Relaxed structures from a DFT study of N at the coincidence interface of Ru(0001) with N-terminated TiN(111)

They can include metastable forms and reference structures, such as a clean host or a free molecule. Learned potentials proposed many of the starting structures, and made any amorphous part.

A periodic cell (N53Ru96Ti39), relaxed in r2SCAN with the first 42 atoms held:
188
Lattice="10.8172 0 0 -5.4086 9.368 0 0 0 21.232" pbc="T T T"
Ti 9.142 0.447 17.533
Ti 2.053 4.12 17.533
Ti -0.006 6.266 17.526
Ti 2.904 6.96 17.526
Ti -2.039 8.423 17.533
Ti 0.849 9.133 17.526
Ti 4.146 1.973 17.613
Ti 7.047 2.635 17.568
Ti -0.863 3.334 17.613
Ti 4.995 4.84 17.568
Ti -2.886 5.515 17.568
Ti 5.872 7.684 17.613
Ti 1.249 1.207 17.658
N 6.658 4.33 18.434
N 5.812 1.442 18.498
N 8.687 2.13 18.496
N 3.737 3.673 18.496
N -1.236 5.042 18.498
N 4.58 6.506 18.498
N -3.269 7.188 18.496
N 1.652 5.78 18.646
N -0.401 7.94 18.646
N 2.496 8.638 18.646
N 2.963 0.699 18.653
N 0.832 2.946 18.653
N 5.36 9.345 18.653
Ru 1.287 4.35 20.306
Ru -1.457 8.971 20.306
Ru 3.917 9.037 20.306
Ru 2.669 1.918 20.371
Ru 5.381 1.933 20.412
Ru 8.085 2.048 20.424
Ru -0.076 2.082 20.371
Ru 3.967 4.235 20.424
Ru 6.658 4.33 20.426
Ru -1.445 4.423 20.412
Ru 2.571 6.641 20.393
Ru 5.22 6.634 20.412
Ru -2.897 6.708 20.424
Ru -0.116 6.714 20.393
Ru -4.254 8.991 20.371
Ru 1.291 9.004 20.393
Ru -0.109 0.444 1.205
Ru 2.589 0.426 1.206
Ru 5.291 0.423 1.219
Ru 8.009 0.439 1.21
Ru -1.445 2.784 1.238
Ru 1.256 2.775 1.205
Ru 3.947 2.759 1.235
Ru 6.66 2.781 1.249
Ru -2.819 5.119 1.249
Ru -0.092 5.115 1.219
Ru 2.598 5.114 1.21
Ru 5.303 5.112 1.247
Ru -4.177 7.47 1.237
Ru -1.464 7.463 1.212
Ru 1.245 7.46 1.206
Ru 3.945 7.476 1.218
Ru -0.104 2.004 3.345
Ru 2.596 2.002 3.349
Ru 5.304 1.997 3.348
Ru 1.249 4.347 3.338
Ru -2.822 6.686 3.349
Ru -0.114 6.691 3.336
Ru 2.595 6.685 3.334
Ru -1.464 9.022 3.335
Ru 1.244 9.03 3.34
Ru 3.941 9.031 3.335
Ru 8.004 2.007 3.361
Ru 3.948 4.341 3.352
Ru 6.652 4.346 3.366
Ru -1.464 4.356 3.356
Ru 5.291 6.686 3.352
Ru -4.175 9.027 3.351
Ru -0.113 0.445 5.486
Ru 7.994 0.441 5.497
Ru 2.591 0.463 5.476
Ru 5.286 0.455 5.504
Ru -1.465 2.786 5.488
Ru 1.231 2.794 5.485
Ru 3.931 2.803 5.489
Ru 6.63 2.797 5.501
Ru -2.821 5.14 5.502
Ru -0.112 5.143 5.483
Ru 2.584 5.138 5.506
Ru 5.288 5.151 5.484
Ru -4.171 7.478 5.498
Ru -1.465 7.476 5.504
Ru 1.231 7.479 5.505
Ru 3.945 7.479 5.514
Ru -0.113 2.004 7.59
Ru 2.581 2.039 7.599
Ru 5.279 2.026 7.627
Ru 7.976 1.981 7.588
Ru -1.478 4.331 7.627
Ru 1.214 4.359 7.607
Ru 3.961 4.385 7.627
Ru -0.124 6.695 7.635
Ru 2.582 6.714 7.635
Ru 1.222 9.039 7.635
Ru 3.935 9.041 7.612
Ru -4.167 9.062 7.59
Ru -1.481 9.054 7.596
Ru 6.635 4.35 7.657
Ru -2.822 6.693 7.667
Ru 5.303 6.696 7.652
N 7.971 4.003 9.122
Ru -0.091 0.408 9.645
Ru 7.98 0.374 9.682
Ru 2.619 0.523 9.652
Ru 5.273 0.519 9.67
Ru -1.494 2.663 9.731
Ru 1.161 2.798 9.656
Ru 3.877 2.914 9.672
Ru -0.124 5.146 9.713
Ru 2.494 5.182 9.669
Ru 1.221 7.499 9.699
Ru 3.955 7.49 9.71
Ru -4.115 7.597 9.66
Ru -1.371 7.578 9.665
Ru 5.243 5.248 9.803
Ru 6.526 2.755 9.874
Ru -2.84 5.505 10.316
N 6.606 4.277 11.438
N 2.51 8.607 11.447
N 5.865 1.415 11.467
N -1.194 5.025 11.501
N 1.677 5.764 11.495
N 4.569 6.468 11.48
N -0.381 7.915 11.487
N 2.919 0.663 11.63
N 8.781 2.148 11.601
N 0.874 2.893 11.639
N 3.752 3.538 11.604
N -3.349 7.21 11.565
N 5.393 9.362 11.621
Ti 4.607 0.211 12.546
Ti -0.377 1.684 12.51
Ti 2.52 2.353 12.507
Ti 5.438 3.063 12.534
Ti 3.321 5.235 12.52
Ti 6.203 5.977 12.539
Ti -1.638 6.752 12.538
Ti -3.767 8.862 12.523
Ti 7.547 0.923 12.552
Ti 8.363 3.828 12.581
Ti 0.445 4.585 12.552
Ti 1.268 7.442 12.579
Ti 4.149 8.136 12.562
N 7.079 2.629 13.833
N 5 4.793 13.834
N -2.906 5.516 13.822
N 0.005 6.242 13.832
N 2.924 6.951 13.829
N 0.845 9.124 13.825
N 9.167 0.46 13.857
N 1.26 1.182 13.893
N 4.173 1.914 13.86
N -0.827 3.351 13.866
N 2.08 4.078 13.862
N 5.832 7.664 13.853
N -2.06 8.401 13.857
Ti 5.836 1.412 15.04
Ti 3.749 3.606 15.046
Ti 6.662 4.318 15.031
Ti -1.228 5.05 15.048
Ti 1.68 5.788 15.046
Ti 4.559 6.5 15.05
Ti -3.313 7.191 15.042
Ti -0.385 7.911 15.044
Ti 2.48 8.635 15.046
Ti 2.925 0.716 15.081
Ti 8.738 2.144 15.051
Ti 0.827 2.88 15.076
Ti 5.409 9.354 15.08
N 7.5 0.952 16.247
N 5.408 3.116 16.221
N 8.332 3.84 16.22
N 3.324 5.28 16.243
N 6.245 6.006 16.219
N -1.656 6.733 16.243
N 4.582 0.238 16.258
N -0.397 1.679 16.291
N 2.492 2.388 16.286
N 0.423 4.566 16.257
N 1.253 7.445 16.267
N 4.164 8.163 16.261
N -3.746 8.897 16.288

A periodic cell (N53Ru95Ti39), relaxed in r2SCAN with the first 42 atoms held:
187
Lattice="10.8172 0 0 -5.4086 9.368 0 0 0 21.232" pbc="T T T"
Ti 9.142 0.447 17.533
Ti 2.053 4.12 17.533
Ti -0.006 6.266 17.526
Ti 2.904 6.96 17.526
Ti -2.039 8.423 17.533
Ti 0.849 9.133 17.526
Ti 4.146 1.973 17.613
Ti 7.047 2.635 17.568
Ti -0.863 3.334 17.613
Ti 4.995 4.84 17.568
Ti -2.886 5.515 17.568
Ti 5.872 7.684 17.613
Ti 1.249 1.207 17.658
N 6.658 4.33 18.434
N 5.812 1.442 18.498
N 8.687 2.13 18.496
N 3.737 3.673 18.496
N -1.236 5.042 18.498
N 4.58 6.506 18.498
N -3.269 7.188 18.496
N 1.652 5.78 18.646
N -0.401 7.94 18.646
N 2.496 8.638 18.646
N 2.963 0.699 18.653
N 0.832 2.946 18.653
N 5.36 9.345 18.653
Ru 1.287 4.35 20.306
Ru -1.457 8.971 20.306
Ru 3.917 9.037 20.306
Ru 2.669 1.918 20.371
Ru 5.381 1.933 20.412
Ru 8.085 2.048 20.424
Ru -0.076 2.082 20.371
Ru 3.967 4.235 20.424
Ru 6.658 4.33 20.426
Ru -1.445 4.423 20.412
Ru 2.571 6.641 20.393
Ru 5.22 6.634 20.412
Ru -2.897 6.708 20.424
Ru -0.116 6.714 20.393
Ru -4.254 8.991 20.371
Ru 1.291 9.004 20.393
Ru -0.097 0.435 1.209
Ru 2.606 0.415 1.21
Ru 5.304 0.413 1.225
Ru 8.025 0.426 1.215
Ru 3.961 2.748 1.242
Ru -1.429 2.772 1.241
Ru 1.269 2.764 1.212
Ru 6.673 2.771 1.248
Ru -0.076 5.105 1.222
Ru 2.611 5.103 1.212
Ru 1.259 7.448 1.209
Ru -4.163 7.459 1.242
Ru -1.45 7.452 1.215
Ru 3.959 7.464 1.225
Ru -2.805 5.11 1.252
Ru 5.318 5.102 1.253
Ru 1.278 4.325 3.347
Ru -0.082 6.665 3.345
Ru 2.624 6.66 3.347
Ru -1.432 9 3.346
Ru 1.273 9.006 3.333
Ru 3.973 9.009 3.341
Ru -0.077 1.986 3.361
Ru 2.628 1.975 3.361
Ru 5.333 1.974 3.358
Ru 8.04 1.984 3.355
Ru -1.433 4.333 3.351
Ru 3.98 4.317 3.351
Ru 6.68 4.325 3.369
Ru -2.789 6.661 3.361
Ru 5.32 6.655 3.361
Ru -4.141 9.005 3.356
Ru -0.061 0.409 5.489
Ru 2.643 0.422 5.492
Ru 5.35 0.414 5.525
Ru 8.047 0.402 5.51
Ru -1.414 2.764 5.505
Ru 1.282 2.759 5.498
Ru 3.99 2.763 5.513
Ru 6.691 2.759 5.477
Ru -2.767 5.091 5.527
Ru -0.067 5.098 5.527
Ru 2.642 5.102 5.517
Ru 5.351 5.095 5.531
Ru -4.117 7.442 5.495
Ru -1.413 7.444 5.516
Ru 1.286 7.446 5.516
Ru 3.997 7.439 5.518
Ru -0.056 1.969 7.604
Ru 2.651 1.978 7.607
Ru 8.091 1.957 7.623
Ru 1.303 4.32 7.625
Ru -2.756 6.638 7.639
Ru 2.648 6.664 7.649
Ru -4.1 9 7.603
Ru -1.403 9.009 7.621
Ru 4.012 9.005 7.607
Ru 5.339 1.962 7.663
Ru -1.404 4.33 7.684
Ru 4.015 4.322 7.666
Ru 6.709 4.331 7.703
Ru 5.368 6.64 7.654
Ru -0.04 6.655 7.654
Ru 1.301 8.992 7.682
N 6.743 2.714 8.784
Ru 8.106 0.3 9.739
Ru -0.029 0.362 9.657
Ru 2.678 0.471 9.657
Ru -1.385 2.682 9.709
Ru 1.236 2.758 9.653
Ru 3.897 2.828 9.744
Ru -0.052 5.09 9.746
Ru 2.624 5.132 9.701
Ru 1.317 7.431 9.73
Ru 4.05 7.42 9.682
Ru -4.005 7.455 9.681
Ru -1.338 7.49 9.687
Ru 5.344 0.407 9.754
Ru -2.662 5.127 9.842
Ru 5.353 5.197 9.84
N 6.645 4.417 11.363
N 1.601 5.795 11.443
N 5.758 1.423 11.494
N 8.688 2.15 11.499
N -1.266 5.083 11.471
N 4.508 6.502 11.496
N -0.435 7.947 11.499
N 2.435 8.642 11.504
N 10.755 0.039 11.634
N 2.881 0.706 11.636
N 0.823 2.916 11.621
N 3.686 3.608 11.565
N -3.388 7.258 11.599
Ti 5.412 3.112 12.418
Ti 8.259 3.867 12.448
Ti 7.448 0.994 12.516
Ti -0.453 1.736 12.507
Ti 2.474 2.391 12.523
Ti 6.164 6.041 12.503
Ti -1.715 6.767 12.532
Ti 4.094 8.19 12.54
Ti -3.812 8.919 12.514
Ti 4.559 0.232 12.564
Ti 0.378 4.601 12.568
Ti 3.265 5.283 12.555
Ti 1.217 7.457 12.586
N 9.117 0.491 13.849
N 4.142 1.945 13.848
N 7.039 2.669 13.791
N -0.875 3.375 13.831
N 4.973 4.824 13.805
N -2.938 5.534 13.816
N -0.034 6.258 13.831
N 2.889 6.979 13.832
N 0.803 9.145 13.833
N 1.22 1.218 13.895
N 2.046 4.099 13.854
N 5.797 7.704 13.863
N -2.106 8.421 13.872
Ti 5.796 1.441 15.033
Ti 8.716 2.174 15.031
Ti 3.728 3.625 15.034
Ti 6.632 4.339 14.992
Ti -1.25 5.055 15.036
Ti 1.646 5.798 15.045
Ti 4.535 6.521 15.041
Ti -3.342 7.221 15.05
Ti -0.422 7.916 15.045
Ti 2.45 8.656 15.04
Ti 10.793 0.012 15.076
Ti 2.894 0.735 15.08
Ti 0.814 2.9 15.073
N 7.479 0.972 16.235
N 5.392 3.133 16.209
N 8.306 3.853 16.208
N 3.31 5.293 16.239
N 6.224 6.02 16.212
N -1.678 6.739 16.241
N 4.566 0.253 16.254
N -0.421 1.696 16.283
N 2.478 2.402 16.286
N 0.402 4.574 16.257
N 1.236 7.457 16.266
N 4.144 8.18 16.257
N -3.764 8.91 16.289

A periodic cell (N53Ru96Ti39), relaxed in r2SCAN with the first 42 atoms held:
188
Lattice="10.8172 0 0 -5.4086 9.368 0 0 0 21.232" pbc="T T T"
Ti 9.142 0.447 17.533
Ti 2.053 4.12 17.533
Ti -0.006 6.266 17.526
Ti 2.904 6.96 17.526
Ti -2.039 8.423 17.533
Ti 0.849 9.133 17.526
Ti 4.146 1.973 17.613
Ti 7.047 2.635 17.568
Ti -0.863 3.334 17.613
Ti 4.995 4.84 17.568
Ti -2.886 5.515 17.568
Ti 5.872 7.684 17.613
Ti 1.249 1.207 17.658
N 6.658 4.33 18.434
N 5.812 1.442 18.498
N 8.687 2.13 18.496
N 3.737 3.673 18.496
N -1.236 5.042 18.498
N 4.58 6.506 18.498
N -3.269 7.188 18.496
N 1.652 5.78 18.646
N -0.401 7.94 18.646
N 2.496 8.638 18.646
N 2.963 0.699 18.653
N 0.832 2.946 18.653
N 5.36 9.345 18.653
Ru 1.287 4.35 20.306
Ru -1.457 8.971 20.306
Ru 3.917 9.037 20.306
Ru 2.669 1.918 20.371
Ru 5.381 1.933 20.412
Ru 8.085 2.048 20.424
Ru -0.076 2.082 20.371
Ru 3.967 4.235 20.424
Ru 6.658 4.33 20.426
Ru -1.445 4.423 20.412
Ru 2.571 6.641 20.393
Ru 5.22 6.634 20.412
Ru -2.897 6.708 20.424
Ru -0.116 6.714 20.393
Ru -4.254 8.991 20.371
Ru 1.291 9.004 20.393
Ru -0.107 0.424 1.204
Ru 2.596 0.406 1.208
Ru 5.296 0.403 1.222
Ru 8.014 0.418 1.214
Ru 3.952 2.739 1.236
Ru -1.438 2.763 1.236
Ru 1.261 2.753 1.209
Ru 6.663 2.761 1.249
Ru -2.813 5.101 1.244
Ru -0.085 5.095 1.22
Ru 2.603 5.093 1.21
Ru 5.309 5.091 1.244
Ru -1.459 7.443 1.21
Ru 1.249 7.44 1.206
Ru -4.173 7.451 1.235
Ru 3.949 7.454 1.218
Ru 1.259 4.302 3.34
Ru -2.809 6.644 3.345
Ru -0.104 6.642 3.34
Ru 2.606 6.638 3.339
Ru 5.301 6.638 3.346
Ru -4.161 8.986 3.349
Ru -1.455 8.978 3.337
Ru 1.253 8.988 3.342
Ru 3.956 8.99 3.333
Ru -0.091 1.964 3.354
Ru 2.605 1.954 3.357
Ru 5.316 1.955 3.359
Ru 8.014 1.964 3.354
Ru -1.449 4.313 3.354
Ru 3.96 4.298 3.353
Ru 6.661 4.305 3.356
Ru -0.092 0.376 5.482
Ru 2.605 0.388 5.489
Ru 5.302 0.379 5.508
Ru 8.02 0.367 5.491
Ru -1.444 2.724 5.462
Ru 1.246 2.719 5.501
Ru 3.947 2.731 5.473
Ru 6.652 2.732 5.491
Ru -2.799 5.061 5.489
Ru -0.102 5.063 5.514
Ru 2.608 5.071 5.508
Ru 5.317 5.068 5.491
Ru -4.149 7.412 5.487
Ru -1.452 7.404 5.501
Ru 1.251 7.402 5.479
Ru 3.962 7.406 5.493
Ru -0.119 1.915 7.606
Ru 2.618 1.937 7.612
Ru 5.255 1.97 7.644
Ru 8.055 1.956 7.581
Ru -1.469 4.24 7.633
Ru 1.255 4.265 7.603
Ru 3.983 4.266 7.634
Ru -2.801 6.588 7.617
Ru -0.08 6.618 7.639
Ru 2.591 6.625 7.641
Ru 5.32 6.606 7.615
Ru -1.467 8.94 7.623
Ru 1.254 8.876 7.621
Ru 3.983 8.94 7.593
Ru -4.147 8.96 7.602
Ru 6.662 4.284 7.656
N 6.639 1.18 8.923
Ru -0.08 0.31 9.662
Ru 2.619 0.432 9.659
Ru -1.462 2.629 9.713
Ru 1.18 2.709 9.652
Ru 3.845 2.816 9.729
Ru -2.764 4.998 9.737
Ru -0.158 5.017 9.681
Ru 2.571 5.07 9.671
Ru 5.35 5.13 9.725
Ru 4.025 7.337 9.666
Ru -4.05 7.394 9.68
Ru -1.429 7.376 9.658
Ru 8.079 0.207 9.802
Ru 1.243 7.269 9.789
Ru 5.202 0.247 9.898
Ru 6.531 2.808 9.988
N 6.654 4.41 11.411
N 1.646 5.845 11.444
N -0.396 8.029 11.399
N -1.234 5.131 11.481
N 4.527 6.521 11.508
N -0.024 0.06 11.648
N 2.914 0.724 11.629
N 5.841 1.463 11.56
N 8.78 2.217 11.588
N 0.859 2.937 11.627
N 3.712 3.626 11.585
N -3.348 7.27 11.587
N 2.488 8.692 11.566
Ti -0.387 1.753 12.533
Ti 2.505 2.406 12.52
Ti 5.407 3.157 12.516
Ti 8.365 3.932 12.503
Ti 0.419 4.631 12.545
Ti 3.288 5.307 12.546
Ti 6.186 6.053 12.489
Ti -1.681 6.803 12.549
Ti 4.137 8.209 12.539
Ti -3.771 8.929 12.513
Ti 4.59 0.275 12.605
Ti 7.518 1.032 12.568
Ti 1.258 7.49 12.61
N 7.07 2.694 13.83
N -0.839 3.407 13.85
N 4.99 4.841 13.824
N -2.909 5.561 13.816
N -0.006 6.288 13.823
N 2.913 7.001 13.84
N 9.158 0.51 13.879
N 1.247 1.234 13.902
N 4.159 1.967 13.862
N 2.066 4.125 13.855
N 5.824 7.712 13.861
N -2.077 8.448 13.865
N 0.833 9.167 13.852
Ti 3.737 3.64 15.046
Ti 6.663 4.361 15.008
Ti -1.221 5.09 15.038
Ti 1.658 5.821 15.043
Ti 4.556 6.529 15.042
Ti -3.317 7.235 15.047
Ti -0.003 0.025 15.081
Ti 2.909 0.749 15.086
Ti 5.817 1.453 15.058
Ti 8.733 2.196 15.053
Ti 0.827 2.926 15.073
Ti -0.401 7.938 15.051
Ti 2.47 8.671 15.052
N 7.495 0.983 16.246
N 5.405 3.148 16.216
N 8.326 3.868 16.216
N 3.321 5.303 16.241
N 6.238 6.035 16.216
N -1.664 6.753 16.245
N 4.577 0.263 16.263
N -0.404 1.704 16.289
N 2.488 2.414 16.289
N 0.417 4.587 16.261
N 1.248 7.465 16.27
N 4.159 8.187 16.259
N -3.752 8.919 16.293

A periodic cell (N53Ru96Ti39), relaxed in r2SCAN with the first 42 atoms held:
188
Lattice="10.8172 0 0 -5.4086 9.368 0 0 0 21.232" pbc="T T T"
Ti 9.142 0.447 17.533
Ti 2.053 4.12 17.533
Ti -0.006 6.266 17.526
Ti 2.904 6.96 17.526
Ti -2.039 8.423 17.533
Ti 0.849 9.133 17.526
Ti 4.146 1.973 17.613
Ti 7.047 2.635 17.568
Ti -0.863 3.334 17.613
Ti 4.995 4.84 17.568
Ti -2.886 5.515 17.568
Ti 5.872 7.684 17.613
Ti 1.249 1.207 17.658
N 6.658 4.33 18.434
N 5.812 1.442 18.498
N 8.687 2.13 18.496
N 3.737 3.673 18.496
N -1.236 5.042 18.498
N 4.58 6.506 18.498
N -3.269 7.188 18.496
N 1.652 5.78 18.646
N -0.401 7.94 18.646
N 2.496 8.638 18.646
N 2.963 0.699 18.653
N 0.832 2.946 18.653
N 5.36 9.345 18.653
Ru 1.287 4.35 20.306
Ru -1.457 8.971 20.306
Ru 3.917 9.037 20.306
Ru 2.669 1.918 20.371
Ru 5.381 1.933 20.412
Ru 8.085 2.048 20.424
Ru -0.076 2.082 20.371
Ru 3.967 4.235 20.424
Ru 6.658 4.33 20.426
Ru -1.445 4.423 20.412
Ru 2.571 6.641 20.393
Ru 5.22 6.634 20.412
Ru -2.897 6.708 20.424
Ru -0.116 6.714 20.393
Ru -4.254 8.991 20.371
Ru 1.291 9.004 20.393
Ru -0.109 0.433 1.209
Ru 2.592 0.416 1.209
Ru 5.291 0.41 1.219
Ru 8.011 0.428 1.208
Ru 3.948 2.747 1.236
Ru -1.442 2.772 1.237
Ru 1.258 2.765 1.207
Ru 6.66 2.771 1.245
Ru -2.817 5.109 1.246
Ru -0.088 5.105 1.222
Ru 2.598 5.103 1.215
Ru 5.306 5.101 1.245
Ru 1.245 7.448 1.211
Ru -4.177 7.461 1.238
Ru -1.462 7.451 1.209
Ru 3.946 7.465 1.22
Ru 8.006 1.984 3.347
Ru 1.251 4.322 3.348
Ru 3.955 4.314 3.347
Ru -2.822 6.662 3.35
Ru 2.597 6.661 3.345
Ru -1.463 9.001 3.344
Ru 1.244 9.008 3.336
Ru 3.944 9.015 3.341
Ru -0.107 1.983 3.354
Ru 2.599 1.97 3.361
Ru 5.309 1.972 3.351
Ru -1.464 4.33 3.351
Ru 6.653 4.322 3.356
Ru -0.11 6.662 3.351
Ru 5.295 6.657 3.355
Ru -4.17 9.005 3.358
Ru -0.112 0.412 5.495
Ru 2.596 0.418 5.501
Ru 5.292 0.416 5.507
Ru 7.997 0.41 5.501
Ru -1.467 2.745 5.487
Ru 1.236 2.751 5.476
Ru 3.942 2.755 5.484
Ru 6.642 2.761 5.496
Ru -2.822 5.089 5.497
Ru -0.122 5.087 5.501
Ru 2.602 5.096 5.495
Ru 5.305 5.102 5.49
Ru -4.166 7.438 5.499
Ru -1.468 7.443 5.483
Ru 1.242 7.445 5.498
Ru 3.959 7.449 5.479
Ru -0.111 1.97 7.604
Ru 2.579 1.988 7.602
Ru 5.297 1.969 7.636
Ru 7.977 1.98 7.619
Ru -1.504 4.286 7.625
Ru 1.251 4.262 7.586
Ru 3.975 4.314 7.63
Ru -2.805 6.631 7.625
Ru -0.16 6.686 7.607
Ru 2.643 6.68 7.618
Ru -4.166 8.994 7.601
Ru -1.464 8.976 7.61
Ru 1.228 8.994 7.644
Ru 3.936 8.991 7.608
Ru 6.636 4.318 7.672
Ru 5.274 6.652 7.652
N 1.289 5.939 8.939
Ru 2.62 0.456 9.647
Ru -0.085 0.36 9.651
Ru 8.001 0.378 9.657
Ru 5.276 0.451 9.702
Ru -1.519 2.649 9.681
Ru 1.178 2.717 9.682
Ru 3.897 2.791 9.664
Ru -4.067 7.441 9.677
Ru -1.476 7.476 9.718
Ru 6.576 2.704 9.782
Ru -2.79 5.028 9.76
Ru -0.246 5.017 9.759
Ru 5.298 5.18 9.78
Ru 4.008 7.452 9.753
Ru 2.676 5.006 9.947
Ru 1.249 7.561 10.026
N 6.66 4.334 11.304
N 5.862 1.428 11.478
N 3.673 3.646 11.514
N -1.226 5.101 11.509
N 4.559 6.502 11.506
N -0.357 7.941 11.457
N 2.481 8.633 11.461
N 10.784 0.027 11.633
N 2.922 0.702 11.625
N 8.781 2.185 11.594
N 0.866 2.905 11.646
N 1.672 5.81 11.593
N -3.318 7.248 11.569
Ti 7.529 0.978 12.537
Ti -0.392 1.715 12.522
Ti 2.52 2.378 12.531
Ti 5.415 3.119 12.459
Ti 8.341 3.89 12.476
Ti 6.213 6.044 12.492
Ti -3.771 8.903 12.5
Ti 4.6 0.246 12.556
Ti 0.441 4.584 12.574
Ti 3.326 5.294 12.604
Ti -1.659 6.781 12.563
Ti 4.143 8.182 12.575
Ti 1.249 7.452 12.68
N 4.175 1.952 13.826
N 7.065 2.668 13.799
N 5.013 4.819 13.815
N -2.907 5.53 13.811
N 5.838 7.693 13.845
N 0.839 9.153 13.846
N 9.153 0.486 13.86
N 1.253 1.213 13.896
N -0.836 3.379 13.858
N 2.079 4.095 13.878
N -0.004 6.256 13.86
N 2.929 6.981 13.864
N -2.066 8.43 13.855
Ti 5.82 1.439 15.032
Ti 8.732 2.172 15.037
Ti 3.753 3.619 15.042
Ti 6.661 4.336 14.995
Ti -1.224 5.065 15.045
Ti -3.314 7.216 15.037
Ti 0.007 0.008 15.071
Ti 2.925 0.729 15.066
Ti 0.836 2.898 15.086
Ti 1.672 5.798 15.069
Ti 4.572 6.514 15.051
Ti -0.397 7.931 15.063
Ti 2.479 8.661 15.061
N 7.497 0.973 16.242
N 5.412 3.133 16.211
N 8.326 3.852 16.211
N 3.332 5.29 16.247
N 6.248 6.02 16.213
N -1.663 6.744 16.244
N 4.581 0.255 16.26
N -0.403 1.69 16.286
N 2.494 2.4 16.286
N 0.417 4.572 16.265
N 1.251 7.459 16.276
N 4.166 8.177 16.26
N -3.745 8.911 16.287
